Relaxed structures: RuAl(110) on SrHfO3(001) (orthorhombic perovskite structure)

The metal film is strained to fit the substrate, and the learned potential PET-MAD placed it. DFT then relaxed the substrate's upper half and the film's two nearest planes, with the rest of the film rigid.

The substrate's slab alone (8 Hf, 24 O and 8 Sr atoms), relaxed in r2SCAN+rVV10:
40
Lattice="5.781 0 0 0 8.1393 0 0 0 29.8451" pbc="T T F"
O 3.882 4.115 5.5
O 3.882 8.093 5.5
O 0.201 2.034 6.038
Sr 2.749 2.035 6.189
Sr 2.731 6.104 6.349
Hf 5.54 0.048 6.476
Hf 5.539 4.021 6.476
O 0.145 6.104 6.472
O 1.655 0.17 7.608
O 1.655 3.899 7.608
O 4.643 0.25 8.194
O 4.643 3.819 8.194
O 3.046 6.104 8.876
Sr 0.161 2.034 9.342
Hf 2.835 4.086 9.261
Sr 5.63 6.104 9.323
Hf 2.835 8.123 9.261
O 2.79 2.035 9.633
O 1.257 4.371 10.546
O 1.257 7.838 10.546
O 4.138 4.354 10.942
O 4.138 7.855 10.942
O 5.692 2.035 11.835
Sr 3.054 2.035 12.122
Sr 2.739 6.104 12.148
Hf 5.729 4.083 12.213
Hf 5.729 8.126 12.213
O 0.154 6.104 12.589
O 1.761 0.246 13.274
O 1.761 3.824 13.274
O 4.559 0.173 13.871
O 4.559 3.896 13.871
Hf 2.656 0.048 14.993
Hf 2.656 4.021 14.993
O 3.042 6.104 14.992
Sr 5.629 6.104 15.121
Sr 5.644 2.035 15.298
O 3.095 2.035 15.433
O 1.001 4.117 15.972
O 1.001 8.092 15.972

The strained film alone (16 Al and 16 Ru atoms), relaxed in r2SCAN+rVV10:
32
Lattice="5.781 0 0 0 8.1393 0 0 0 29.8451" pbc="T T F"
Ru 2.1 0.338 17.884
Ru 4.99 0.338 17.884
Al 0.655 2.373 17.9
Al 3.545 2.373 17.9
Ru 2.1 4.407 17.884
Ru 4.99 4.407 17.884
Al 0.655 6.442 17.9
Al 3.545 6.442 17.9
Al 0.654 0.337 20.039
Al 3.545 0.337 20.039
Ru 2.1 2.372 20.041
Ru 4.99 2.372 20.041
Al 0.654 4.407 20.039
Al 3.545 4.407 20.039
Ru 2.1 6.442 20.041
Ru 4.99 6.442 20.041
Ru 2.1 0.337 22.169
Ru 4.99 0.337 22.169
Al 0.654 2.372 22.169
Al 3.545 2.372 22.169
Ru 2.1 4.407 22.169
Ru 4.99 4.407 22.169
Al 0.654 6.442 22.169
Al 3.545 6.442 22.169
Al 0.654 0.337 24.274
Al 3.545 0.337 24.274
Ru 2.1 2.372 24.274
Ru 4.99 2.372 24.274
Al 0.654 4.407 24.274
Al 3.545 4.407 24.274
Ru 2.1 6.442 24.274
Ru 4.99 6.442 24.274
